Relaxed structures: Li3NbSe2Te2

In Li3NbSe2Te2, every Nb atom was replaced by V, Sb or Ta. Each began in the structure of Li3NbSe2Te2, and the atoms and the lattice relaxed within its symmetry.

Li3NbSe2Te2 (Cmm2), relaxed in HSE06 (our DFT code):
{"group": "Cmm2", "cell": {"a": 8.812, "b": 9.454, "c": 6.464}, "sites": [["Li", "2a", 0, 0, 0.0151], ["Li", "4c", 0.25, 0.25, 0.4886], ["Nb", "2a", 0, 0, 0.5036], ["Se", "4e", 0, 0.2051, 0.2865], ["Te", "4d", 0.2438, 0, 0.7327]]}

Li3NbSe2Te2 (Cmm2), relaxed in PBEsol (our DFT code):
{"group": "Cmm2", "cell": {"a": 8.617, "b": 9.336, "c": 6.356}, "sites": [["Li", "2a", 0, 0, 0.0138], ["Li", "4c", 0.25, 0.25, 0.4906], ["Nb", "2a", 0, 0, 0.5033], ["Se", "4e", 0, 0.2079, 0.2818], ["Te", "4d", 0.2499, 0.5, 0.7362]]}

Li3NbSe2Te2 (Cmm2), relaxed in GAM (VASP):
{"group": "Cmm2", "cell": {"a": 8.884, "b": 9.713, "c": 6.572}, "sites": [["Li", "2a", 0, 0, 0.0153], ["Li", "4c", 0.25, 0.25, 0.4884], ["Nb", "2a", 0, 0, 0.5039], ["Se", "4e", 0, 0.201, 0.2884], ["Te", "4d", 0.2443, 0, 0.7308]]}

Li3NbSe2Te2 (Cmm2), relaxed in HISS (our DFT code):
{"group": "Cmm2", "cell": {"a": 8.789, "b": 9.506, "c": 6.478}, "sites": [["Li", "2a", 0, 0, 0.0151], ["Li", "4c", 0.25, 0.25, 0.4891], ["Nb", "2a", 0, 0, 0.5034], ["Se", "4e", 0, 0.203, 0.2877], ["Te", "4d", 0.2437, 0, 0.7312]]}

Li3VSe2Te2 (Cmm2), relaxed in PBEsol (our DFT code) (doubtful: two programs disagree under PBEsol):
{"group": "Cmm2", "cell": {"a": 8.353, "b": 9.356, "c": 6.286}, "sites": [["Li", "2a", 0, 0, 0.0131], ["Li", "4c", 0.25, 0.25, 0.4966], ["Se", "4e", 0, 0.1976, 0.288], ["Te", "4d", 0.2465, 0, 0.7264], ["V", "2a", 0, 0, 0.4992]]}

Li3VSe2Te2 (Cmm2), relaxed in r2SCAN (our DFT code) (doubtful: two programs disagree under PBEsol):
{"group": "Cmm2", "cell": {"a": 8.581, "b": 9.412, "c": 6.37}, "sites": [["Li", "2a", 0, 0, 0.0157], ["Li", "4c", 0.25, 0.25, 0.4915], ["Se", "4e", 0, 0.1972, 0.2918], ["Te", "4d", 0.2403, 0, 0.7257], ["V", "2a", 0, 0, 0.5006]]}

Li3VSe2Te2 (Cmm2), relaxed in GAM (VASP):
{"group": "Cmm2", "cell": {"a": 8.719, "b": 9.654, "c": 6.505}, "sites": [["Li", "2a", 0, 0, 0.0171], ["Li", "4c", 0.25, 0.25, 0.4896], ["Se", "4e", 0, 0.1936, 0.295], ["Te", "4d", 0.2384, 0, 0.7232], ["V", "2a", 0, 0, 0.5016]]}

Li3VSe2Te2 (Cmm2), relaxed in HISS (our DFT code):
{"group": "Cmm2", "cell": {"a": 8.584, "b": 9.495, "c": 6.415}, "sites": [["Li", "2a", 0, 0, 0.0156], ["Li", "4c", 0.25, 0.25, 0.4938], ["Se", "4e", 0, 0.1933, 0.2953], ["Te", "4d", 0.2367, 0, 0.7209], ["V", "2a", 0, 0, 0.4988]]}

Li3SbSe2Te2 (Cmm2), relaxed in PBEsol (our DFT code):
{"group": "Cmm2", "cell": {"a": 8.552, "b": 9.66, "c": 6.479}, "sites": [["Li", "2a", 0, 0, 0.0167], ["Li", "4c", 0.25, 0.25, 0.4899], ["Sb", "2a", 0, 0, 0.5084], ["Se", "4e", 0, 0.2066, 0.2768], ["Te", "4d", 0.2368, 0.5, 0.7379]]}

Li3SbSe2Te2 (Cmm2), relaxed in r2SCAN (our DFT code):
{"group": "Cmm2", "cell": {"a": 8.805, "b": 9.709, "c": 6.551}, "sites": [["Li", "2a", 0, 0, 0.0192], ["Li", "4c", 0.25, 0.25, 0.4847], ["Sb", "2a", 0, 0, 0.51], ["Se", "4e", 0, 0.2055, 0.2811], ["Te", "4d", 0.2447, 0.5, 0.7368]]}

Li3SbSe2Te2 (Cmm2), relaxed in GAM (VASP):
{"group": "Cmm2", "cell": {"a": 8.941, "b": 10.07, "c": 6.733}, "sites": [["Li", "2a", 0, 0, 0.0206], ["Li", "4c", 0.25, 0.25, 0.4831], ["Sb", "2a", 0, 0, 0.5101], ["Se", "4e", 0, 0.1982, 0.2869], ["Te", "4d", 0.2479, 0.5, 0.7318]]}

Li3SbSe2Te2 (Cmm2), relaxed in HISS (our DFT code):
{"group": "Cmm2", "cell": {"a": 8.85, "b": 9.765, "c": 6.608}, "sites": [["Li", "2a", 0, 0, 0.0203], ["Li", "4c", 0.25, 0.25, 0.4838], ["Sb", "2a", 0, 0, 0.5096], ["Se", "4e", 0, 0.2023, 0.2853], ["Te", "4d", 0.2494, 0.5, 0.7331]]}

Li3TaSe2Te2 (Cmm2), relaxed in HSE06 (our DFT code):
{"group": "Cmm2", "cell": {"a": 8.824, "b": 9.461, "c": 6.467}, "sites": [["Li", "2a", 0, 0, 0.0144], ["Li", "4c", 0.25, 0.25, 0.4891], ["Se", "4e", 0, 0.2049, 0.2864], ["Ta", "2a", 0, 0, 0.5036], ["Te", "4d", 0.2439, 0, 0.7327]]}

Li3TaSe2Te2 (Cmm2), relaxed in GAM (VASP):
{"group": "Cmm2", "cell": {"a": 8.887, "b": 9.728, "c": 6.576}, "sites": [["Li", "2a", 0, 0, 0.0143], ["Li", "4c", 0.25, 0.25, 0.4894], ["Se", "4e", 0, 0.2002, 0.2887], ["Ta", "2a", 0, 0, 0.5037], ["Te", "4d", 0.244, 0, 0.73]]}

Li3TaSe2Te2 (Cmm2), relaxed in HISS (our DFT code):
{"group": "Cmm2", "cell": {"a": 8.803, "b": 9.507, "c": 6.48}, "sites": [["Li", "2a", 0, 0, 0.0145], ["Li", "4c", 0.25, 0.25, 0.4894], ["Se", "4e", 0, 0.203, 0.2876], ["Ta", "2a", 0, 0, 0.5035], ["Te", "4d", 0.2437, 0, 0.7312]]}

Li3VSe2Te2 (Cmm2), held on the lattice of Li3NbSe2Te2, relaxed in HSE06 (our DFT code):
{"group": "Cmm2", "cell": {"a": 8.814, "b": 9.452, "c": 6.463}, "sites": [["Li", "2a", 0, 0, 0.0175], ["Li", "4c", 0.25, 0.25, 0.4892], ["Se", "4e", 0, 0.1956, 0.2971], ["Te", "4d", 0.2317, 0, 0.7218], ["V", "2a", 0, 0, 0.5005]]}

Li3VSe2Te2 (Cmm2), held on the lattice of Li3NbSe2Te2, relaxed in PBEsol (our DFT code):
{"group": "Cmm2", "cell": {"a": 8.617, "b": 9.336, "c": 6.356}, "sites": [["Li", "2a", 0, 0, 0.0161], ["Li", "4c", 0.25, 0.25, 0.4904], ["Se", "4e", 0, 0.1984, 0.2924], ["Te", "4d", 0.2386, 0, 0.7258], ["V", "2a", 0, 0, 0.5011]]}

Li3VSe2Te2 (Cmm2), held on the lattice of Li3NbSe2Te2, relaxed in r2SCAN (our DFT code):
{"group": "Cmm2", "cell": {"a": 8.786, "b": 9.45, "c": 6.445}, "sites": [["Li", "2a", 0, 0, 0.0176], ["Li", "4c", 0.25, 0.25, 0.4881], ["Se", "4e", 0, 0.1967, 0.2954], ["Te", "4d", 0.2346, 0, 0.7241], ["V", "2a", 0, 0, 0.5015]]}

Li3VSe2Te2 (Cmm2), held on the lattice of Li3NbSe2Te2, relaxed in GAM (VASP):
{"group": "Cmm2", "cell": {"a": 8.882, "b": 9.713, "c": 6.572}, "sites": [["Li", "2a", 0, 0, 0.0184], ["Li", "4c", 0.25, 0.25, 0.4878], ["Se", "4e", 0, 0.1928, 0.2978], ["Te", "4d", 0.2339, 0, 0.7215], ["V", "2a", 0, 0, 0.5019]]}

Li3VSe2Te2 (Cmm2), held on the lattice of Li3NbSe2Te2, relaxed in HISS (our DFT code):
{"group": "Cmm2", "cell": {"a": 8.788, "b": 9.507, "c": 6.478}, "sites": [["Li", "2a", 0, 0, 0.0175], ["Li", "4c", 0.25, 0.25, 0.4902], ["Se", "4e", 0, 0.1934, 0.2985], ["Te", "4d", 0.2311, 0, 0.7199], ["V", "2a", 0, 0, 0.4997]]}
